Relaxed crystal structures

NaBaOs4P4 (Cmmm), relaxed in r2SCAN:
{"group": "Cmmm", "cell": {"a": 5.676, "b": 12.094, "c": 5.677}, "sites": [["Na", "2a", 0, 0, 0], ["Ba", "2c", 0.5, 0, 0.5], ["Os", "8m", 0.25, 0.25, 0.249], ["P", "4i", 0, 0.3475, 0], ["P", "4j", 0, 0.1528, 0.5]]}

CeP2O7 (R-3), no spin, relaxed in r2SCAN:
{"group": "R-3", "cell": {"a": 5.624, "c": 19.563}, "sites": [["Ce", "3a", 0, 0, 0], ["P", "6c", 0, 0, 0.4197], ["O", "3b", 0, 0, 0.5], ["O", "18f", 0.2917, 0.0892, 0.3976]]}

LaRuPO (P4/nmm), relaxed in r2SCAN:
{"group": "P4/nmm", "origin": 2, "cell": {"a": 4.042, "c": 8.526}, "sites": [["La", "2c", 0.25, 0.25, 0.1447], ["Ru", "2b", 0.75, 0.25, 0.5], ["P", "2c", 0.25, 0.25, 0.6347], ["O", "2a", 0.75, 0.25, 0]]}

CsBaOs4P4 (P4/mmm), relaxed in r2SCAN:
{"group": "P4/mmm", "cell": {"a": 4.031, "c": 13.246}, "sites": [["Cs", "1a", 0, 0, 0], ["Ba", "1d", 0.5, 0.5, 0.5], ["Os", "4i", 0, 0.5, 0.2688], ["P", "2h", 0.5, 0.5, 0.1803], ["P", "2g", 0, 0, 0.356]]}

BaOsPF (P4/nmm), relaxed in r2SCAN:
{"group": "P4/nmm", "origin": 2, "cell": {"a": 4.094, "c": 9.361}, "sites": [["Ba", "2c", 0.25, 0.25, 0.1731], ["Os", "2b", 0.75, 0.25, 0.5], ["P", "2c", 0.25, 0.25, 0.6229], ["F", "2a", 0.75, 0.25, 0]]}

BaOs4P4H (Amm2), no spin, relaxed in r2SCAN:
{"group": "Amm2", "cell": {"a": 5.639, "b": 5.609, "c": 12.863}, "sites": [["Ba", "2b", 0.5, 0, 0.5], ["Os", "8f", 0.2532, 0.2526, 0.253], ["P", "2a", 0, 0, 0.3368], ["P", "2a", 0, 0, 0.6598], ["P", "2b", 0.5, 0, 0.1584], ["P", "2b", 0.5, 0, 0.8526], ["H", "2a", 0, 0, 0.4506]]}

KBaOs4P4 (Cmmm), relaxed in r2SCAN:
{"group": "Cmmm", "cell": {"a": 5.677, "b": 12.483, "c": 5.679}, "sites": [["K", "2a", 0, 0, 0], ["Ba", "2c", 0.5, 0, 0.5], ["Os", "8m", 0.25, 0.25, 0.2497], ["P", "4i", 0, 0.3444, 0], ["P", "4j", 0, 0.1556, 0.5]]}

LaFePO (P4/nmm), relaxed in r2SCAN:
{"group": "P4/nmm", "origin": 2, "cell": {"a": 3.99, "c": 8.646}, "sites": [["La", "2c", 0.25, 0.25, 0.1456], ["Fe", "2b", 0.75, 0.25, 0.5], ["P", "2c", 0.25, 0.25, 0.6395], ["O", "2a", 0.75, 0.25, 0]]}

CsRaOs4P4 (P4/mmm), relaxed in r2SCAN:
{"group": "P4/mmm", "cell": {"a": 4.036, "c": 13.438}, "sites": [["Cs", "1a", 0, 0, 0], ["Ra", "1d", 0.5, 0.5, 0.5], ["Os", "4i", 0, 0.5, 0.2646], ["P", "2h", 0.5, 0.5, 0.1777], ["P", "2g", 0, 0, 0.351]]}
